Relaxed structures from a DFT study of S at the coincidence interface of Rh(111) with bcc Ta(110)

They can include metastable forms and reference structures, such as a clean host or a free molecule. Learned potentials proposed many of the starting structures, and made any amorphous part.

A periodic cell (Rh84STa40), relaxed in r2SCAN with the first 22 atoms held:
125
Lattice="-4.0309 6.9817 0 -6.7181 -6.9817 0 -1.6862 0.5122 24.852" pbc="T T T"
Ta -6.962 -2.056 20.617
Ta -7.423 0.761 20.642
Ta -2.049 0.761 20.642
Ta -5.618 4.926 20.617
Ta -9.33 -3.496 20.652
Ta -9.821 -0.754 20.651
Ta -4.446 -0.754 20.651
Ta -10.343 2.073 20.652
Ta -4.969 2.073 20.652
Ta -7.986 3.486 20.652
Rh -5.959 -2.443 22.842
Rh -4.616 4.539 22.842
Rh -7.479 -4.71 22.873
Rh -8.701 -2.368 22.888
Rh -7.414 -0.171 22.936
Rh -8.74 2.199 22.877
Rh -3.366 2.199 22.877
Rh -6.136 2.272 22.873
Rh -7.358 4.614 22.888
Rh -6.07 6.811 22.936
Rh -10.134 -0.016 22.974
Rh -4.759 -0.016 22.974
Rh -4.367 3.308 0.25
Rh -7.075 -6.029 0.274
Rh -8.386 -3.698 0.272
Rh -5.711 -3.674 0.25
Rh -9.75 -1.369 0.281
Rh -4.375 -1.37 0.283
Rh -7.093 -1.338 0.293
Rh -1.72 -1.338 0.294
Rh -8.432 1.005 0.295
Rh -5.73 0.954 0.279
Rh -3.058 1.004 0.292
Rh -7.042 3.282 0.277
Rh -7.068 -4.442 2.441
Rh -8.419 -2.117 2.449
Rh -5.723 2.542 2.449
Rh -3.041 2.552 2.445
Rh -5.733 -2.114 2.453
Rh -3.045 -2.118 2.458
Rh -9.768 0.212 2.455
Rh -7.08 0.218 2.456
Rh -4.39 0.21 2.456
Rh -1.708 0.214 2.452
Rh -8.415 2.552 2.452
Rh -4.389 4.867 2.454
Rh -5.742 -5.201 4.621
Rh -7.085 -2.88 4.623
Rh -4.395 -2.875 4.636
Rh -8.425 -0.547 4.629
Rh -5.734 -0.548 4.637
Rh -3.047 -0.548 4.639
Rh -7.077 1.783 4.63
Rh -4.385 1.783 4.623
Rh -1.706 1.778 4.617
Rh -5.734 4.104 4.637
Rh -3.042 4.106 4.629
Rh -4.396 6.432 4.635
Rh -7.097 -5.961 6.802
Rh -8.437 -3.646 6.813
Rh -5.756 -3.634 6.802
Rh -9.773 -1.31 6.809
Rh -7.082 -1.317 6.795
Rh -4.391 -1.309 6.822
Rh -8.436 1.026 6.797
Rh -5.732 1.022 6.797
Rh -3.053 1.015 6.818
Rh -4.388 3.341 6.806
Rh -7.092 3.353 6.808
Rh -5.735 5.663 6.821
Rh -7.085 0.252 8.916
Rh -5.734 2.6 8.942
Rh -7.109 -4.395 9.009
Rh -8.418 -2.086 8.954
Rh -5.733 -2.078 8.993
Rh -3.042 -2.056 9.004
Rh -1.704 0.232 8.99
Rh -9.809 0.291 8.965
Rh -4.402 0.27 9.005
Rh -8.492 2.608 8.961
Rh -3.059 2.574 9.027
Rh -4.383 4.872 9.001
Rh -8.524 -0.56 11.027
Rh -7.106 1.961 10.989
Rh -5.691 -0.549 11.139
Rh -4.387 6.414 11.154
Rh -9.701 -2.871 11.307
Rh -7.085 -2.812 11.324
Rh -4.362 -2.815 11.274
Rh -3.049 -0.431 11.279
Rh -1.746 1.758 11.252
Rh -4.462 1.869 11.342
Rh -9.873 1.873 11.421
Rh -5.754 4.181 11.35
S -7.221 0.422 12.494
Ta -7.853 -4.197 13.539
Ta -2.954 -1.561 13.538
Ta -11.394 0.019 13.535
Ta -6.431 2.632 13.535
Ta -4.126 4.154 13.54
Ta -5.435 -2.888 13.566
Ta -8.376 -1.5 13.558
Ta -3.422 1.319 13.561
Ta -8.995 1.368 13.755
Ta -5.651 -0.174 13.984
Ta -9.33 -3.523 15.912
Ta -9.862 -0.741 15.918
Ta -2.027 0.661 15.944
Ta -7.938 3.407 15.936
Ta -5.532 4.828 15.915
Ta -6.378 -4.912 16.007
Ta -6.905 -2.145 15.958
Ta -4.97 2.042 15.969
Ta -4.36 -0.808 16.114
Ta -7.42 0.649 16.082
Ta -4.085 4.17 18.249
Ta -7.825 -4.202 18.288
Ta -5.428 -2.824 18.287
Ta -8.39 -1.415 18.295
Ta -11.311 -0.016 18.293
Ta -8.907 1.381 18.323
Ta -3.517 1.383 18.297
Ta -6.468 2.757 18.304
Ta -7.005 5.546 18.314
Ta -5.939 -0.028 18.358

A periodic cell (Rh83STa40), relaxed in r2SCAN with the first 22 atoms held:
124
Lattice="-4.0309 6.9817 0 -6.7181 -6.9817 0 -1.6862 0.5122 24.852" pbc="T T T"
Ta -6.962 -2.056 20.617
Ta -7.423 0.761 20.642
Ta -2.049 0.761 20.642
Ta -5.618 4.926 20.617
Ta -9.33 -3.496 20.652
Ta -9.821 -0.754 20.651
Ta -4.446 -0.754 20.651
Ta -10.343 2.073 20.652
Ta -4.969 2.073 20.652
Ta -7.986 3.486 20.652
Rh -5.959 -2.443 22.842
Rh -4.616 4.539 22.842
Rh -7.479 -4.71 22.873
Rh -8.701 -2.368 22.888
Rh -7.414 -0.171 22.936
Rh -8.74 2.199 22.877
Rh -3.366 2.199 22.877
Rh -6.136 2.272 22.873
Rh -7.358 4.614 22.888
Rh -6.07 6.811 22.936
Rh -10.134 -0.016 22.974
Rh -4.759 -0.016 22.974
Rh -7.069 -6.077 0.295
Rh -8.383 -3.75 0.297
Rh -5.705 -3.723 0.273
Rh -9.744 -1.421 0.297
Rh -7.086 -1.389 0.315
Rh -4.37 -1.42 0.297
Rh -1.714 -1.388 0.313
Rh -5.724 0.905 0.293
Rh -8.425 0.952 0.32
Rh -3.051 0.952 0.318
Rh -7.039 3.231 0.295
Rh -4.362 3.259 0.27
Rh -7.055 -4.527 2.482
Rh -8.407 -2.204 2.488
Rh -5.723 -2.201 2.488
Rh -3.034 -2.204 2.486
Rh -9.754 0.124 2.485
Rh -7.069 0.13 2.49
Rh -4.383 0.123 2.485
Rh -1.696 0.129 2.484
Rh -8.404 2.464 2.484
Rh -5.714 2.455 2.48
Rh -3.033 2.464 2.487
Rh -4.379 4.78 2.485
Rh -5.717 -5.32 4.671
Rh -7.063 -3 4.683
Rh -4.376 -2.997 4.679
Rh -8.405 -0.669 4.682
Rh -5.719 -0.668 4.679
Rh -3.032 -0.669 4.679
Rh -7.062 1.661 4.677
Rh -4.378 1.663 4.672
Rh -1.694 1.66 4.657
Rh -5.726 3.983 4.679
Rh -3.038 3.984 4.683
Rh -4.379 6.313 4.67
Rh -7.071 -6.11 6.843
Rh -8.422 -3.793 6.862
Rh -5.721 -3.798 6.872
Rh -9.752 -1.456 6.853
Rh -7.058 -1.465 6.864
Rh -4.371 -1.459 6.872
Rh -8.402 0.869 6.865
Rh -5.721 0.868 6.869
Rh -3.032 0.864 6.863
Rh -7.071 3.191 6.883
Rh -4.383 3.182 6.874
Rh -5.714 5.518 6.87
Rh -7.099 -4.563 9.039
Rh -5.683 -2.29 9.035
Rh -9.782 0.124 9.047
Rh -1.671 0.065 9.039
Rh -4.376 4.696 9.027
Rh -8.412 -2.28 9.07
Rh -3.028 -2.25 9.095
Rh -7.027 0.063 9.071
Rh -4.384 0.079 9.06
Rh -8.416 2.407 9.102
Rh -5.749 2.418 9.08
Rh -3.068 2.375 9.085
S -8.546 -0.742 10.767
Rh -2.999 -0.639 11.228
Rh -7.025 -3.022 11.261
Rh -5.599 -0.87 11.324
Rh -1.704 1.554 11.328
Rh -5.669 3.995 11.326
Rh -4.225 6.156 11.324
Rh -4.21 -3.194 11.433
Rh -4.594 1.555 11.352
Rh -9.901 1.656 11.389
Rh -2.96 3.787 11.417
Rh -7.263 1.205 11.523
Ta -8.344 -1.163 13.186
Ta -7.842 -3.957 13.532
Ta -6.432 2.906 13.546
Ta -5.441 -2.615 13.567
Ta -2.952 -1.354 13.575
Ta -11.327 0.226 13.558
Ta -5.885 0.177 13.62
Ta -3.421 1.501 13.552
Ta -4.074 4.36 13.585
Ta -8.864 1.597 13.663
Ta -6.345 -4.752 15.942
Ta -9.303 -3.375 15.917
Ta -6.912 -1.961 15.87
Ta -9.811 -0.571 15.856
Ta -4.443 -0.601 15.938
Ta -7.393 0.821 15.946
Ta -2.025 0.812 15.936
Ta -4.958 2.198 15.933
Ta -7.947 3.601 15.949
Ta -5.516 4.997 15.928
Ta -7.813 -4.125 18.276
Ta -5.425 -2.734 18.261
Ta -8.37 -1.325 18.259
Ta -2.99 -1.347 18.279
Ta -11.305 0.065 18.278
Ta -5.936 0.051 18.287
Ta -8.893 1.465 18.281
Ta -3.515 1.45 18.284
Ta -6.457 2.846 18.295
Ta -4.07 4.254 18.253

A slab (Rh84STa40), relaxed in r2SCAN with the first 22 atoms held:
125
Lattice="-4.0309 6.9817 0 -6.7181 -6.9817 0 0 0 35.43" pbc="T T F"
Ta -6.312 -4.909 13.519
Ta -3.955 -3.496 13.519
Ta -6.962 -2.056 13.484
Ta -9.821 -0.754 13.518
Ta -4.446 -0.754 13.518
Ta -7.423 0.761 13.509
Ta -2.049 0.761 13.509
Ta -4.969 2.073 13.519
Ta -2.612 3.486 13.519
Ta -5.618 4.926 13.484
Rh -4.709 -4.783 15.744
Rh -7.479 -4.71 15.74
Rh -5.959 -2.443 15.709
Rh -3.366 2.199 15.744
Rh -6.136 2.272 15.74
Rh -4.616 4.539 15.709
Rh -8.701 -2.368 15.755
Rh -3.327 -2.368 15.755
Rh -7.414 -0.171 15.803
Rh -2.039 -0.171 15.803
Rh -10.134 -0.016 15.841
Rh -4.759 -0.016 15.841
S -5.554 4.886 4.802
Ta -0.591 -0.028 6.441
Ta -6.488 2.821 6.439
Ta -7.821 -4.197 6.491
Ta -5.435 -2.812 6.518
Ta -8.355 -1.373 6.522
Ta -3.107 -1.352 6.472
Ta -5.973 0.011 6.49
Ta -8.915 1.396 6.469
Ta -3.539 1.397 6.538
Ta -3.965 4.148 6.469
Ta -6.352 -4.891 8.772
Ta -3.941 -3.492 8.769
Ta -6.899 -2.094 8.805
Ta -9.852 -0.694 8.777
Ta -4.5 -0.686 8.817
Ta -7.435 0.706 8.772
Ta -2.046 0.694 8.787
Ta -5.022 2.101 8.786
Ta -2.576 3.481 8.811
Ta -5.554 4.886 8.76
Ta -7.81 -4.201 11.147
Ta -5.422 -2.78 11.127
Ta -8.388 -1.402 11.137
Ta -3.003 -1.391 11.141
Ta -0.574 -0.009 11.148
Ta -8.909 1.402 11.136
Ta -3.534 1.401 11.139
Ta -6.479 2.796 11.132
Ta -4.09 4.192 11.129
Ta -5.96 0.006 11.162
Rh -6.079 -5.488 18.036
Rh -7.388 -3.18 17.99
Rh -4.691 -3.207 18.015
Rh -6.054 -0.876 18.019
Rh -8.772 -0.846 18.034
Rh -3.397 -0.846 18.034
Rh -7.409 1.448 18.016
Rh -2.034 1.448 18.015
Rh -4.735 1.493 18.036
Rh -6.045 3.801 17.99
Rh -3.347 3.775 18.015
Rh -4.711 6.106 18.019
Rh -6.056 -3.955 20.204
Rh -7.405 -1.638 20.207
Rh -4.717 -1.639 20.207
Rh -2.031 -1.638 20.206
Rh -8.751 0.694 20.208
Rh -6.064 0.69 20.208
Rh -3.377 0.694 20.208
Rh -0.69 0.69 20.208
Rh -7.396 3.02 20.202
Rh -4.712 3.027 20.204
Rh -2.022 3.021 20.202
Rh -3.373 5.343 20.207
Rh -7.402 -4.737 22.394
Rh -4.712 -4.738 22.398
Rh -8.746 -2.412 22.4
Rh -6.058 -2.412 22.397
Rh -3.371 -2.412 22.4
Rh -10.089 -0.084 22.398
Rh -7.401 -0.084 22.398
Rh -4.715 -0.084 22.398
Rh -2.027 -0.084 22.398
Rh -6.058 2.245 22.394
Rh -3.369 2.244 22.398
Rh -4.714 4.569 22.397
Rh -6.059 -5.513 24.602
Rh -7.402 -3.186 24.604
Rh -4.715 -3.186 24.604
Rh -8.746 -0.859 24.604
Rh -6.059 -0.859 24.604
Rh -3.372 -0.859 24.604
Rh -7.403 1.468 24.602
Rh -4.715 1.468 24.603
Rh -2.028 1.468 24.602
Rh -6.059 3.795 24.604
Rh -3.372 3.796 24.604
Rh -4.716 6.123 24.604
Rh -6.061 -3.964 26.782
Rh -7.405 -1.637 26.783
Rh -4.718 -1.636 26.782
Rh -2.03 -1.637 26.783
Rh -8.748 0.691 26.782
Rh -6.061 0.692 26.782
Rh -3.373 0.691 26.782
Rh -0.686 0.692 26.782
Rh -7.405 3.018 26.783
Rh -4.717 3.018 26.782
Rh -2.031 3.018 26.783
Rh -3.374 5.346 26.782
Rh -7.402 -4.737 28.934
Rh -4.714 -4.736 28.935
Rh -8.745 -2.409 28.935
Rh -6.058 -2.409 28.934
Rh -3.37 -2.409 28.935
Rh -10.088 -0.082 28.934
Rh -7.402 -0.082 28.935
Rh -4.714 -0.082 28.934
Rh -2.027 -0.082 28.934
Rh -6.058 2.245 28.934
Rh -3.371 2.246 28.935
Rh -4.714 4.573 28.934

A slab (Rh84STa40), relaxed in r2SCAN with the first 22 atoms held:
125
Lattice="-4.0309 6.9817 0 -6.7181 -6.9817 0 0 0 35.43" pbc="T T F"
Ta -6.312 -4.909 13.519
Ta -3.955 -3.496 13.519
Ta -6.962 -2.056 13.484
Ta -9.821 -0.754 13.518
Ta -4.446 -0.754 13.518
Ta -7.423 0.761 13.509
Ta -2.049 0.761 13.509
Ta -4.969 2.073 13.519
Ta -2.612 3.486 13.519
Ta -5.618 4.926 13.484
Rh -4.709 -4.783 15.744
Rh -7.479 -4.71 15.74
Rh -5.959 -2.443 15.709
Rh -3.366 2.199 15.744
Rh -6.136 2.272 15.74
Rh -4.616 4.539 15.709
Rh -8.701 -2.368 15.755
Rh -3.327 -2.368 15.755
Rh -7.414 -0.171 15.803
Rh -2.039 -0.171 15.803
Rh -10.134 -0.016 15.841
Rh -4.759 -0.016 15.841
Ta -7.837 -4.188 6.5
Ta -5.414 -2.79 6.498
Ta -8.371 -1.395 6.501
Ta -2.997 -1.395 6.501
Ta -5.955 0.002 6.499
Ta -0.58 0.002 6.5
Ta -8.911 1.396 6.505
Ta -3.537 1.397 6.504
Ta -6.493 2.794 6.5
Ta -4.071 4.192 6.498
Ta -6.356 -4.885 8.789
Ta -3.94 -3.49 8.78
Ta -6.897 -2.094 8.787
Ta -9.852 -0.696 8.788
Ta -4.477 -0.696 8.788
Ta -7.429 0.7 8.79
Ta -2.054 0.7 8.79
Ta -5.012 2.097 8.789
Ta -2.596 3.492 8.78
Ta -5.553 4.887 8.787
Ta -7.821 -4.193 11.138
Ta -5.43 -2.787 11.127
Ta -8.379 -1.393 11.138
Ta -3.005 -1.393 11.138
Ta -8.908 1.402 11.144
Ta -3.534 1.402 11.143
Ta -6.478 2.789 11.138
Ta -4.086 4.195 11.127
Ta -5.948 -0.001 11.155
Ta -0.574 -0.001 11.155
Rh -6.077 -5.487 18.037
Rh -7.388 -3.18 17.989
Rh -4.69 -3.206 18.015
Rh -6.054 -0.875 18.019
Rh -8.77 -0.845 18.035
Rh -3.396 -0.845 18.034
Rh -7.407 1.449 18.016
Rh -2.033 1.449 18.015
Rh -4.734 1.494 18.036
Rh -6.043 3.802 17.99
Rh -3.346 3.776 18.014
Rh -4.709 6.107 18.021
Rh -6.054 -3.954 20.207
Rh -7.403 -1.635 20.209
Rh -4.715 -1.637 20.207
Rh -2.029 -1.636 20.206
Rh -8.75 0.696 20.211
Rh -6.062 0.692 20.207
Rh -3.375 0.695 20.208
Rh -0.686 0.691 20.209
Rh -7.395 3.022 20.201
Rh -4.71 3.029 20.202
Rh -2.019 3.022 20.2
Rh -3.371 5.346 20.208
Rh -7.402 -4.733 22.394
Rh -4.708 -4.732 22.399
Rh -8.743 -2.412 22.399
Rh -6.055 -2.41 22.397
Rh -3.369 -2.409 22.401
Rh -10.087 -0.083 22.403
Rh -7.395 -0.083 22.399
Rh -4.711 -0.082 22.398
Rh -2.028 -0.083 22.396
Rh -6.054 2.248 22.393
Rh -3.368 2.246 22.397
Rh -4.713 4.569 22.396
Rh -6.056 -5.515 24.6
Rh -7.398 -3.182 24.608
Rh -4.712 -3.188 24.607
Rh -8.746 -0.856 24.599
Rh -6.059 -0.853 24.607
Rh -3.364 -0.854 24.606
Rh -7.403 1.468 24.588
Rh -4.713 1.471 24.605
Rh -2.019 1.474 24.594
Rh -6.057 3.796 24.607
Rh -3.368 3.799 24.604
Rh -4.708 6.127 24.598
Rh -6.051 -3.949 26.787
Rh -7.39 -1.633 26.787
Rh -4.712 -1.632 26.766
Rh -2.037 -1.634 26.786
Rh -8.739 0.696 26.776
Rh -6.053 0.689 26.79
Rh -3.373 0.686 26.786
Rh -0.688 0.694 26.777
Rh -7.403 3.029 26.791
Rh -4.717 3.019 26.777
Rh -2.026 3.022 26.777
Rh -3.372 5.346 26.779
Rh -4.716 -4.765 28.923
Rh -7.401 -4.735 28.93
Rh -8.749 -2.407 28.933
Rh -10.087 -0.086 28.927
Rh -7.425 -0.065 28.924
Rh -1.993 -0.06 28.925
Rh -6.052 2.249 28.94
Rh -3.36 2.256 28.932
Rh -4.702 4.578 28.933
Rh -6.102 -2.433 29.023
Rh -3.319 -2.432 29.021
Rh -4.707 -0.019 29.019
S -4.709 -1.624 30.582

A slab (Rh83STa40), relaxed in r2SCAN with the first 22 atoms held:
124
Lattice="-4.0309 6.9817 0 -6.7181 -6.9817 0 0 0 35.43" pbc="T T F"
Ta -6.312 -4.909 13.519
Ta -3.955 -3.496 13.519
Ta -6.962 -2.056 13.484
Ta -9.821 -0.754 13.518
Ta -4.446 -0.754 13.518
Ta -7.423 0.761 13.509
Ta -2.049 0.761 13.509
Ta -4.969 2.073 13.519
Ta -2.612 3.486 13.519
Ta -5.618 4.926 13.484
Rh -4.709 -4.783 15.744
Rh -7.479 -4.71 15.74
Rh -5.959 -2.443 15.709
Rh -3.366 2.199 15.744
Rh -6.136 2.272 15.74
Rh -4.616 4.539 15.709
Rh -8.701 -2.368 15.755
Rh -3.327 -2.368 15.755
Rh -7.414 -0.171 15.803
Rh -2.039 -0.171 15.803
Rh -10.134 -0.016 15.841
Rh -4.759 -0.016 15.841
S -9.849 -0.694 4.804
Ta -8.918 1.369 6.443
Ta -4.064 4.219 6.44
Ta -7.836 -4.187 6.53
Ta -5.399 -2.798 6.489
Ta -8.263 -1.436 6.474
Ta -3.016 -1.415 6.523
Ta -5.934 0.026 6.52
Ta -0.687 0.047 6.471
Ta -3.551 1.408 6.495
Ta -6.494 2.794 6.463
Ta -6.346 -4.889 8.784
Ta -3.935 -3.495 8.762
Ta -6.875 -2.105 8.816
Ta -9.852 -0.694 8.761
Ta -4.478 -0.695 8.807
Ta -7.427 0.702 8.78
Ta -2.075 0.712 8.819
Ta -5.016 2.105 8.77
Ta -2.604 3.499 8.775
Ta -5.554 4.886 8.776
Ta -7.821 -4.191 11.133
Ta -5.417 -2.793 11.135
Ta -8.382 -1.394 11.14
Ta -2.996 -1.385 11.138
Ta -8.908 1.396 11.137
Ta -6.477 2.788 11.131
Ta -4.085 4.202 11.12
Ta -5.955 -0.007 11.155
Ta -0.57 0.003 11.156
Ta -3.545 1.41 11.152
Rh -6.078 -5.487 18.035
Rh -7.388 -3.18 17.99
Rh -4.691 -3.207 18.016
Rh -6.053 -0.877 18.018
Rh -8.771 -0.845 18.033
Rh -3.398 -0.847 18.032
Rh -7.408 1.449 18.019
Rh -2.034 1.447 18.014
Rh -4.735 1.493 18.037
Rh -6.044 3.801 17.989
Rh -3.349 3.774 18.015
Rh -4.711 6.105 18.018
Rh -6.055 -3.957 20.203
Rh -7.404 -1.638 20.203
Rh -4.717 -1.64 20.204
Rh -2.031 -1.639 20.204
Rh -8.751 0.694 20.209
Rh -6.063 0.693 20.213
Rh -3.376 0.694 20.206
Rh -0.69 0.689 20.205
Rh -7.395 3.017 20.212
Rh -4.712 3.026 20.203
Rh -2.021 3.02 20.198
Rh -3.373 5.342 20.203
Rh -7.404 -4.738 22.39
Rh -4.719 -4.742 22.405
Rh -8.745 -2.413 22.395
Rh -6.056 -2.412 22.395
Rh -3.371 -2.411 22.396
Rh -10.091 -0.086 22.392
Rh -7.401 -0.085 22.393
Rh -4.712 -0.087 22.394
Rh -2.027 -0.085 22.4
Rh -6.053 2.248 22.412
Rh -3.366 2.241 22.393
Rh -4.714 4.571 22.392
Rh -6.06 -5.514 24.595
Rh -7.403 -3.19 24.598
Rh -4.714 -3.185 24.604
Rh -8.748 -0.862 24.595
Rh -6.057 -0.857 24.599
Rh -3.367 -0.858 24.601
Rh -7.405 1.464 24.611
Rh -4.713 1.469 24.599
Rh -2.03 1.463 24.604
Rh -6.057 3.795 24.603
Rh -3.373 3.794 24.595
Rh -4.719 6.123 24.603
Rh -6.062 -3.968 26.769
Rh -7.404 -1.638 26.77
Rh -4.704 -1.63 26.774
Rh -2.03 -1.596 26.822
Rh -8.757 0.689 26.766
Rh -6.053 0.694 26.767
Rh -3.345 0.666 26.823
Rh -0.713 0.675 26.812
Rh -7.398 3.02 26.773
Rh -4.719 3.016 26.766
Rh -2.033 3.006 26.775
Rh -3.384 5.351 26.773
Rh -7.398 -4.733 28.899
Rh -4.714 -4.729 28.922
Rh -8.752 -2.413 28.935
Rh -6.061 -2.426 28.928
Rh -3.376 -2.42 28.907
Rh -10.056 -0.075 28.902
Rh -7.402 -0.086 28.924
Rh -4.751 -0.1 28.906
Rh -6.049 2.24 28.924
Rh -3.383 2.267 28.905
Rh -4.704 4.546 28.904

A slab (Rh84STa40), relaxed in r2SCAN with the first 22 atoms held:
125
Lattice="-4.0309 6.9817 0 -6.7181 -6.9817 0 0 0 35.43" pbc="T T F"
Ta -6.312 -4.909 13.519
Ta -3.955 -3.496 13.519
Ta -6.962 -2.056 13.484
Ta -9.821 -0.754 13.518
Ta -4.446 -0.754 13.518
Ta -7.423 0.761 13.509
Ta -2.049 0.761 13.509
Ta -4.969 2.073 13.519
Ta -2.612 3.486 13.519
Ta -5.618 4.926 13.484
Rh -4.709 -4.783 15.744
Rh -7.479 -4.71 15.74
Rh -5.959 -2.443 15.709
Rh -3.366 2.199 15.744
Rh -6.136 2.272 15.74
Rh -4.616 4.539 15.709
Rh -8.701 -2.368 15.755
Rh -3.327 -2.368 15.755
Rh -7.414 -0.171 15.803
Rh -2.039 -0.171 15.803
Rh -10.134 -0.016 15.841
Rh -4.759 -0.016 15.841
Ta -7.837 -4.187 6.5
Ta -5.414 -2.789 6.498
Ta -8.371 -1.394 6.501
Ta -2.997 -1.394 6.501
Ta -5.955 0.002 6.5
Ta -0.58 0.003 6.499
Ta -8.911 1.397 6.505
Ta -3.537 1.397 6.505
Ta -6.493 2.794 6.5
Ta -4.071 4.193 6.498
Ta -6.356 -4.884 8.79
Ta -3.94 -3.489 8.78
Ta -6.897 -2.094 8.787
Ta -9.852 -0.695 8.788
Ta -4.477 -0.695 8.788
Ta -7.429 0.7 8.79
Ta -2.054 0.7 8.79
Ta -5.012 2.097 8.79
Ta -2.596 3.493 8.78
Ta -5.553 4.888 8.787
Ta -7.821 -4.192 11.138
Ta -5.429 -2.786 11.127
Ta -8.379 -1.392 11.138
Ta -3.004 -1.392 11.138
Ta -8.908 1.403 11.144
Ta -3.534 1.403 11.143
Ta -6.478 2.789 11.138
Ta -4.086 4.195 11.127
Ta -5.948 0 11.155
Ta -0.574 0 11.155
Rh -6.08 -5.491 18.037
Rh -7.389 -3.182 17.99
Rh -4.693 -3.209 18.017
Rh -6.054 -0.877 18.018
Rh -8.774 -0.848 18.035
Rh -3.398 -0.847 18.032
Rh -7.41 1.445 18.017
Rh -2.035 1.446 18.017
Rh -4.736 1.492 18.036
Rh -6.047 3.799 17.991
Rh -3.348 3.774 18.015
Rh -4.713 6.102 18.015
Rh -6.057 -3.958 20.203
Rh -7.409 -1.642 20.208
Rh -4.72 -1.642 20.205
Rh -2.032 -1.641 20.204
Rh -8.752 0.692 20.211
Rh -6.066 0.687 20.21
Rh -3.379 0.69 20.206
Rh -0.691 0.689 20.209
Rh -7.398 3.017 20.204
Rh -4.715 3.024 20.203
Rh -2.024 3.018 20.2
Rh -3.373 5.338 20.208
Rh -7.402 -4.743 22.393
Rh -4.713 -4.743 22.401
Rh -8.75 -2.414 22.401
Rh -6.054 -2.413 22.398
Rh -3.374 -2.416 22.399
Rh -10.092 -0.087 22.395
Rh -7.403 -0.085 22.401
Rh -4.717 -0.088 22.397
Rh -2.031 -0.09 22.395
Rh -6.063 2.24 22.398
Rh -3.377 2.235 22.394
Rh -4.723 4.565 22.395
Rh -6.063 -5.517 24.607
Rh -7.415 -3.199 24.566
Rh -4.722 -3.189 24.609
Rh -8.748 -0.863 24.609
Rh -6.063 -0.868 24.609
Rh -3.376 -0.866 24.603
Rh -7.406 1.463 24.611
Rh -4.716 1.466 24.606
Rh -2.033 1.462 24.6
Rh -6.058 3.792 24.608
Rh -3.363 3.799 24.582
Rh -4.718 6.118 24.602
Rh -6.063 -3.966 26.78
Rh -7.407 -1.643 26.782
Rh -4.723 -1.643 26.786
Rh -2.034 -1.645 26.779
Rh -8.745 0.689 26.788
Rh -6.071 0.69 26.786
Rh -3.383 0.687 26.779
Rh -0.683 0.69 26.777
Rh -7.408 3.007 26.787
Rh -4.723 3.011 26.777
Rh -2.032 3.016 26.774
Rh -3.375 5.339 26.779
Rh -7.404 -4.744 28.924
Rh -8.748 -2.416 28.924
Rh -6.063 -2.414 28.927
Rh -3.37 -2.374 28.934
Rh -10.132 -0.11 28.934
Rh -4.681 -0.105 28.935
Rh -2.027 -0.076 28.928
Rh -3.376 2.242 28.927
Rh -4.715 4.559 28.925
Rh -4.752 -4.723 29.024
Rh -7.409 -0.13 29.026
Rh -6.026 2.261 29.023
S -7.403 1.464 30.608
